Relaxed structures from a DFT study of CH3C(C)C adsorbed on Ru(10-15)

They can include metastable forms and reference structures, such as a clean host or a free molecule. Learned potentials proposed many of the starting structures, and made any amorphous part.

A slab (C4H3Ru80), relaxed in rev-vdW-DF2 with the first 40 atoms held:
87
Lattice="12.5651 0 0 -1.1695 10.7792 0 0 0 25" pbc="T T F"
Ru 6.883 0.747 6
Ru 6.591 3.442 6
Ru 6.299 6.136 6
Ru 6.006 8.831 6
Ru 0.308 0.034 6.134
Ru 0.016 2.728 6.134
Ru -0.276 5.423 6.134
Ru -0.569 8.118 6.134
Ru 4.544 1.856 6.803
Ru 4.252 4.551 6.803
Ru 3.96 7.246 6.803
Ru 3.667 9.941 6.803
Ru 10.535 1.143 6.937
Ru 10.242 3.838 6.937
Ru 9.95 6.533 6.937
Ru 9.657 9.227 6.937
Ru 2.498 0.271 7.607
Ru 2.205 2.966 7.607
Ru 1.913 5.661 7.607
Ru 1.621 8.355 7.607
Ru 8.196 2.252 7.741
Ru 7.903 4.947 7.741
Ru 7.611 7.642 7.741
Ru 7.318 10.337 7.741
Ru 0.159 1.381 8.411
Ru -0.134 4.075 8.411
Ru -0.426 6.77 8.411
Ru -0.718 9.465 8.411
Ru 6.149 0.667 8.544
Ru 5.857 3.362 8.544
Ru 5.564 6.057 8.544
Ru 5.272 8.752 8.544
Ru 10.385 2.49 9.214
Ru 10.092 5.185 9.214
Ru 9.8 7.88 9.214
Ru 9.508 10.574 9.214
Ru 3.81 1.777 9.348
Ru 3.518 4.471 9.348
Ru 3.225 7.166 9.348
Ru 2.933 9.861 9.348
Ru 8.351 0.905 10.023
Ru 8.058 3.603 10.012
Ru 7.763 6.303 10.022
Ru 7.453 8.986 9.996
Ru 1.763 0.193 10.113
Ru 1.477 2.882 10.113
Ru 1.185 5.576 10.11
Ru 0.891 8.27 10.112
Ru 5.999 2.025 10.793
Ru 5.706 4.7 10.796
Ru 5.419 7.398 10.791
Ru 5.12 10.103 10.793
Ru 11.971 1.3 10.929
Ru 11.672 3.997 10.945
Ru 11.385 6.698 10.947
Ru 11.105 9.383 10.962
Ru 3.924 0.434 11.634
Ru 3.639 3.127 11.635
Ru 3.342 5.803 11.634
Ru 3.047 8.511 11.634
Ru 9.63 2.41 11.745
Ru 9.339 5.118 11.745
Ru 9.078 7.766 11.795
Ru 8.765 10.547 11.759
Ru 1.594 1.547 12.33
Ru 1.276 4.216 12.323
Ru 1.078 6.883 12.316
Ru 0.746 9.62 12.307
Ru 7.519 0.852 12.473
Ru 7.26 3.517 12.476
Ru 6.939 6.174 12.479
Ru 6.564 8.896 12.573
Ru 11.898 2.659 13.089
Ru 11.616 5.352 13.093
Ru 5.305 1.948 13.229
Ru 5.017 4.631 13.235
Ru 4.701 7.314 13.235
Ru 11.415 8.04 13.151
C 8.416 9.111 13.199
Ru 4.404 10.038 13.233
Ru 11.083 10.745 13.167
C 10.442 9.213 14.303
C 9.101 9.624 14.358
H 8.854 0.268 15.125
C 8.425 10.322 15.497
H 10.327 0.057 16.134
H 7.884 9.579 16.108

A slab (C4H3Ru80), relaxed in rev-vdW-DF2 with the first 40 atoms held:
87
Lattice="12.5651 0 0 -1.1695 10.7792 0 0 0 25" pbc="T T F"
Ru 6.883 0.747 6
Ru 6.591 3.442 6
Ru 6.299 6.136 6
Ru 6.006 8.831 6
Ru 0.308 0.034 6.134
Ru 0.016 2.728 6.134
Ru -0.276 5.423 6.134
Ru -0.569 8.118 6.134
Ru 4.544 1.856 6.803
Ru 4.252 4.551 6.803
Ru 3.96 7.246 6.803
Ru 3.667 9.941 6.803
Ru 10.535 1.143 6.937
Ru 10.242 3.838 6.937
Ru 9.95 6.533 6.937
Ru 9.657 9.227 6.937
Ru 2.498 0.271 7.607
Ru 2.205 2.966 7.607
Ru 1.913 5.661 7.607
Ru 1.621 8.355 7.607
Ru 8.196 2.252 7.741
Ru 7.903 4.947 7.741
Ru 7.611 7.642 7.741
Ru 7.318 10.337 7.741
Ru 0.159 1.381 8.411
Ru -0.134 4.075 8.411
Ru -0.426 6.77 8.411
Ru -0.718 9.465 8.411
Ru 6.149 0.667 8.544
Ru 5.857 3.362 8.544
Ru 5.564 6.057 8.544
Ru 5.272 8.752 8.544
Ru 10.385 2.49 9.214
Ru 10.092 5.185 9.214
Ru 9.8 7.88 9.214
Ru 9.508 10.574 9.214
Ru 3.81 1.777 9.348
Ru 3.518 4.471 9.348
Ru 3.225 7.166 9.348
Ru 2.933 9.861 9.348
Ru 8.335 0.915 9.992
Ru 8.061 3.597 10.015
Ru 7.769 6.301 10.014
Ru 7.46 8.979 9.992
Ru 1.468 2.892 10.113
Ru 1.184 5.58 10.116
Ru 0.886 8.27 10.113
Ru 1.768 0.191 10.157
Ru 5.998 2.02 10.8
Ru 5.715 4.712 10.792
Ru 5.421 7.404 10.795
Ru 5.125 10.096 10.795
Ru 11.975 1.347 10.918
Ru 11.676 3.993 10.934
Ru 11.383 6.689 10.934
Ru 11.108 9.337 10.917
Ru 3.924 0.427 11.641
Ru 3.628 3.123 11.647
Ru 3.337 5.812 11.642
Ru 3.044 8.509 11.648
Ru 9.342 5.104 11.738
Ru 8.667 10.484 11.74
Ru 9.646 2.411 11.752
Ru 9.065 7.8 11.751
Ru 1.292 4.273 12.32
Ru 1.007 6.881 12.32
Ru 1.653 1.535 12.395
Ru 0.774 9.633 12.396
Ru 7.539 0.824 12.472
Ru 7.255 3.513 12.474
Ru 6.962 6.212 12.471
Ru 6.669 8.898 12.473
Ru 10.736 10.707 13.036
Ru 11.593 5.349 13.09
Ru 5.303 1.945 13.232
Ru 11.91 2.685 13.18
Ru 5.032 4.64 13.23
Ru 4.729 7.32 13.229
Ru 11.336 8.017 13.181
Ru 4.433 10.023 13.229
C 0.558 1.273 14.061
C -0.35 9.658 14.063
C 0.508 0.057 14.858
C 0.006 0.003 16.272
H 11.875 0.83 16.471
H 10.9 9.825 16.472
H 0.854 0.096 16.971

A slab (C4H3Ru80), relaxed in rev-vdW-DF2 with the first 40 atoms held:
87
Lattice="12.5651 0 0 -1.1695 10.7792 0 0 0 25" pbc="T T F"
Ru 6.883 0.747 6
Ru 6.591 3.442 6
Ru 6.299 6.136 6
Ru 6.006 8.831 6
Ru 0.308 0.034 6.134
Ru 0.016 2.728 6.134
Ru -0.276 5.423 6.134
Ru -0.569 8.118 6.134
Ru 4.544 1.856 6.803
Ru 4.252 4.551 6.803
Ru 3.96 7.246 6.803
Ru 3.667 9.941 6.803
Ru 10.535 1.143 6.937
Ru 10.242 3.838 6.937
Ru 9.95 6.533 6.937
Ru 9.657 9.227 6.937
Ru 2.498 0.271 7.607
Ru 2.205 2.966 7.607
Ru 1.913 5.661 7.607
Ru 1.621 8.355 7.607
Ru 8.196 2.252 7.741
Ru 7.903 4.947 7.741
Ru 7.611 7.642 7.741
Ru 7.318 10.337 7.741
Ru 0.159 1.381 8.411
Ru -0.134 4.075 8.411
Ru -0.426 6.77 8.411
Ru -0.718 9.465 8.411
Ru 6.149 0.667 8.544
Ru 5.857 3.362 8.544
Ru 5.564 6.057 8.544
Ru 5.272 8.752 8.544
Ru 10.385 2.49 9.214
Ru 10.092 5.185 9.214
Ru 9.8 7.88 9.214
Ru 9.508 10.574 9.214
Ru 3.81 1.777 9.348
Ru 3.518 4.471 9.348
Ru 3.225 7.166 9.348
Ru 2.933 9.861 9.348
Ru 8.346 0.905 10.013
Ru 8.041 3.588 10.014
Ru 7.742 6.299 9.998
Ru 7.464 8.986 10.007
Ru 1.77 0.193 10.109
Ru 1.478 2.883 10.111
Ru 1.188 5.579 10.121
Ru 0.896 8.282 10.118
Ru 5.981 1.997 10.774
Ru 5.725 4.71 10.807
Ru 5.393 7.421 10.78
Ru 5.129 10.104 10.799
Ru 11.966 1.298 10.943
Ru 11.405 6.684 10.919
Ru 11.104 9.375 10.946
Ru 11.683 4.002 10.952
Ru 3.644 3.115 11.642
Ru 3.341 5.828 11.641
Ru 3.931 0.438 11.653
Ru 9.65 2.387 11.734
Ru 3.049 8.501 11.661
Ru 8.751 10.486 11.739
Ru 9.386 5.103 11.755
Ru 9.068 7.807 11.759
Ru 1.574 1.531 12.325
Ru 1.321 4.211 12.325
Ru 0.995 6.925 12.333
Ru 0.74 9.646 12.32
Ru 7.558 0.839 12.467
Ru 6.967 6.26 12.549
Ru 6.656 8.926 12.47
Ru 7.283 3.517 12.58
Ru 11.917 2.661 13.089
Ru 11.6 5.375 13.109
Ru 11.278 8.018 13.108
Ru 11.04 10.728 13.085
Ru 5.323 1.954 13.232
Ru 4.957 4.641 13.239
Ru 4.722 7.333 13.233
Ru 4.438 10.033 13.229
C 9.786 6.543 13.378
C 8.158 4.92 13.603
C 8.676 6.077 14.232
C 8.399 6.567 15.62
H 8.389 7.667 15.641
H 7.438 6.186 15.99
H 9.199 6.223 16.299

A slab (C4H3Ru80), relaxed in rev-vdW-DF2 with the first 40 atoms held:
87
Lattice="12.5651 0 0 -1.1695 10.7792 0 0 0 25" pbc="T T F"
Ru 6.883 0.747 6
Ru 6.591 3.442 6
Ru 6.299 6.136 6
Ru 6.006 8.831 6
Ru 0.308 0.034 6.134
Ru 0.016 2.728 6.134
Ru -0.276 5.423 6.134
Ru -0.569 8.118 6.134
Ru 4.544 1.856 6.803
Ru 4.252 4.551 6.803
Ru 3.96 7.246 6.803
Ru 3.667 9.941 6.803
Ru 10.535 1.143 6.937
Ru 10.242 3.838 6.937
Ru 9.95 6.533 6.937
Ru 9.657 9.227 6.937
Ru 2.498 0.271 7.607
Ru 2.205 2.966 7.607
Ru 1.913 5.661 7.607
Ru 1.621 8.355 7.607
Ru 8.196 2.252 7.741
Ru 7.903 4.947 7.741
Ru 7.611 7.642 7.741
Ru 7.318 10.337 7.741
Ru 0.159 1.381 8.411
Ru -0.134 4.075 8.411
Ru -0.426 6.77 8.411
Ru -0.718 9.465 8.411
Ru 6.149 0.667 8.544
Ru 5.857 3.362 8.544
Ru 5.564 6.057 8.544
Ru 5.272 8.752 8.544
Ru 10.385 2.49 9.214
Ru 10.092 5.185 9.214
Ru 9.8 7.88 9.214
Ru 9.508 10.574 9.214
Ru 3.81 1.777 9.348
Ru 3.518 4.471 9.348
Ru 3.225 7.166 9.348
Ru 2.933 9.861 9.348
Ru 8.347 0.91 10.007
Ru 8.058 3.596 10.004
Ru 7.767 6.293 10
Ru 7.462 8.988 10.013
Ru 1.77 0.199 10.114
Ru 1.479 2.889 10.117
Ru 1.185 5.587 10.125
Ru 0.868 8.273 10.104
Ru 6 2.008 10.799
Ru 5.709 4.711 10.797
Ru 5.416 7.401 10.8
Ru 5.109 10.096 10.812
Ru 11.968 1.307 10.929
Ru 11.676 3.993 10.933
Ru 11.397 6.691 10.931
Ru 11.089 9.381 10.926
Ru 3.929 0.441 11.633
Ru 3.356 5.801 11.641
Ru 3.081 8.509 11.627
Ru 9.635 2.409 11.738
Ru 3.634 3.117 11.658
Ru 9.327 5.096 11.746
Ru 8.728 10.495 11.746
Ru 9.01 7.796 11.765
Ru 1.571 1.536 12.327
Ru 1.285 4.24 12.331
Ru 0.968 6.878 12.424
Ru 0.641 9.69 12.382
Ru 7.557 0.809 12.477
Ru 7.271 3.507 12.465
Ru 7.017 6.187 12.467
Ru 6.726 8.908 12.459
Ru 11.891 2.657 13.078
Ru 11.587 5.348 13.075
Ru 11.167 8.032 13.081
Ru 10.984 10.741 13.071
Ru 5.337 1.942 13.235
Ru 5.044 4.614 13.235
Ru 4.752 7.202 13.293
C 1.904 8.452 13.339
Ru 4.407 10.089 13.319
C 3.994 8.526 14.455
C 2.597 8.763 14.569
H 1.171 9.997 15.603
C 1.906 9.209 15.821
H 1.358 8.355 16.257
H 2.631 9.572 16.561

A slab (C4H3Ru80), relaxed in rev-vdW-DF2 with the first 40 atoms held:
87
Lattice="12.5651 0 0 -1.1695 10.7792 0 0 0 25" pbc="T T F"
Ru 6.883 0.747 6
Ru 6.591 3.442 6
Ru 6.299 6.136 6
Ru 6.006 8.831 6
Ru 0.308 0.034 6.134
Ru 0.016 2.728 6.134
Ru -0.276 5.423 6.134
Ru -0.569 8.118 6.134
Ru 4.544 1.856 6.803
Ru 4.252 4.551 6.803
Ru 3.96 7.246 6.803
Ru 3.667 9.941 6.803
Ru 10.535 1.143 6.937
Ru 10.242 3.838 6.937
Ru 9.95 6.533 6.937
Ru 9.657 9.227 6.937
Ru 2.498 0.271 7.607
Ru 2.205 2.966 7.607
Ru 1.913 5.661 7.607
Ru 1.621 8.355 7.607
Ru 8.196 2.252 7.741
Ru 7.903 4.947 7.741
Ru 7.611 7.642 7.741
Ru 7.318 10.337 7.741
Ru 0.159 1.381 8.411
Ru -0.134 4.075 8.411
Ru -0.426 6.77 8.411
Ru -0.718 9.465 8.411
Ru 6.149 0.667 8.544
Ru 5.857 3.362 8.544
Ru 5.564 6.057 8.544
Ru 5.272 8.752 8.544
Ru 10.385 2.49 9.214
Ru 10.092 5.185 9.214
Ru 9.8 7.88 9.214
Ru 9.508 10.574 9.214
Ru 3.81 1.777 9.348
Ru 3.518 4.471 9.348
Ru 3.225 7.166 9.348
Ru 2.933 9.861 9.348
Ru 8.329 0.902 9.991
Ru 8.036 3.602 9.992
Ru 7.772 6.293 10.02
Ru 7.477 8.995 10.02
Ru 1.773 0.18 10.115
Ru 1.481 2.887 10.125
Ru 1.188 5.592 10.115
Ru 0.877 8.274 10.12
Ru 6.002 2.016 10.805
Ru 5.71 4.711 10.796
Ru 5.418 7.407 10.8
Ru 5.124 10.098 10.797
Ru 12.004 1.299 10.908
Ru 11.712 4.001 10.907
Ru 11.38 6.685 10.957
Ru 11.086 9.385 10.956
Ru 3.921 0.423 11.64
Ru 3.624 3.12 11.649
Ru 3.342 5.82 11.637
Ru 3.045 8.507 11.64
Ru 9.688 2.416 11.708
Ru 9.043 7.799 11.743
Ru 9.313 5.061 11.821
Ru 8.718 10.53 11.823
Ru 1.623 1.496 12.329
Ru 1.323 4.276 12.329
Ru 0.995 6.933 12.338
Ru 0.703 9.608 12.338
Ru 7.505 0.802 12.485
Ru 7.212 3.524 12.486
Ru 6.955 6.216 12.478
Ru 6.662 8.897 12.48
Ru 11.974 2.663 13.08
Ru 11.555 5.306 13.106
Ru 11.322 8.045 13.093
Ru 10.962 10.77 13.105
Ru 5.286 1.938 13.231
Ru 5.005 4.637 13.229
Ru 4.723 7.33 13.233
Ru 4.421 10.018 13.227
C 10.378 1.256 13.38
C 10.113 3.694 13.38
C 10.14 2.464 14.217
C 9.927 2.441 15.7
H 8.852 2.315 15.917
H 10.467 1.599 16.158
H 10.258 3.386 16.155
